Relaxed crystal structures

EuTaO4 (C2/c), relaxed in r2SCAN:
{"group": "C2/c", "cell": {"a": 7.081, "b": 11.073, "c": 5.104, "beta": 130.32}, "sites": [["Eu", "4e", 0, 0.131, 0.25], ["Ta", "4e", 0, 0.6011, 0.25], ["O", "8f", 0.1551, 0.2904, 0.664], ["O", "8f", 0.2373, 0.4696, 0.2049]]}

EuHfO3 (Pnma), relaxed in r2SCAN:
{"group": "Pnma", "cell": {"a": 5.8, "b": 8.128, "c": 5.732}, "sites": [["Eu", "4c", 0.0374, 0.25, 0.9902], ["Hf", "4b", 0, 0, 0.5], ["O", "4c", 0.4801, 0.25, 0.0805], ["O", "8d", 0.2848, 0.043, 0.7146]]}

EuScO3 (Pnma), relaxed in r2SCAN:
{"group": "Pnma", "cell": {"a": 5.745, "b": 7.932, "c": 5.544}, "sites": [["Eu", "4c", 0.0523, 0.25, 0.9929], ["Sc", "4b", 0, 0, 0.5], ["O", "4c", 0.4546, 0.25, 0.111], ["O", "8d", 0.3119, 0.0551, 0.6868]]}

EuSc2O4 (Cmcm), relaxed in r2SCAN:
{"group": "Cmcm", "cell": {"a": 3.169, "b": 10.4, "c": 10.517}, "sites": [["Eu", "4c", 0, 0.3869, 0.25], ["Sc", "8f", 0, 0.1338, 0.0697], ["O", "4c", 0, 0.0597, 0.25], ["O", "4b", 0, 0.5, 0], ["O", "8f", 0, 0.2352, 0.6069]]}

EuLu2O4 (Cmcm), relaxed in r2SCAN:
{"group": "Cmcm", "cell": {"a": 3.284, "b": 10.88, "c": 10.889}, "sites": [["Eu", "4c", 0, 0.3855, 0.25], ["Lu", "8f", 0, 0.1327, 0.0718], ["O", "4c", 0, 0.0475, 0.25], ["O", "4b", 0, 0.5, 0], ["O", "8f", 0, 0.2353, 0.6093]]}

EuSc3O5 (Cmcm), relaxed in r2SCAN:
{"group": "Cmcm", "cell": {"a": 3.155, "b": 10.443, "c": 13.342}, "sites": [["Eu", "4c", 0, 0.5142, 0.25], ["Sc", "4a", 0, 0, 0], ["Sc", "8f", 0, 0.2616, 0.1096], ["O", "4c", 0, 0.1907, 0.25], ["O", "8f", 0, 0.3605, 0.5476], ["O", "8f", 0, 0.1014, 0.634]]}

CaEuSc2O5 (Cmcm), relaxed in r2SCAN:
{"group": "Cmcm", "cell": {"a": 3.165, "b": 10.869, "c": 13.407}, "sites": [["Eu", "4c", 0, 0.5144, 0.25], ["Ca", "4a", 0, 0, 0], ["Sc", "8f", 0, 0.2641, 0.1127], ["O", "4c", 0, 0.183, 0.25], ["O", "8f", 0, 0.3502, 0.5511], ["O", "8f", 0, 0.1111, 0.6412]]}

Eu2Sc5O9 (C2/m), relaxed in r2SCAN:
{"group": "C2/m", "cell": {"a": 10.423, "b": 3.16, "c": 12.232, "beta": 102.63}, "sites": [["Eu", "4i", 0.4419, 0, 0.2178], ["Sc", "4i", 0.1485, 0, 0.0596], ["Sc", "2c", 0, 0, 0.5], ["Sc", "4i", 0.2295, 0, 0.376], ["O", "4i", 0.1184, 0, 0.2219], ["O", "2b", 0, 0.5, 0], ["O", "4i", 0.2096, 0, 0.9054], ["O", "4i", 0.375, 0, 0.5536], ["O", "4i", 0.1404, 0, 0.6489]]}
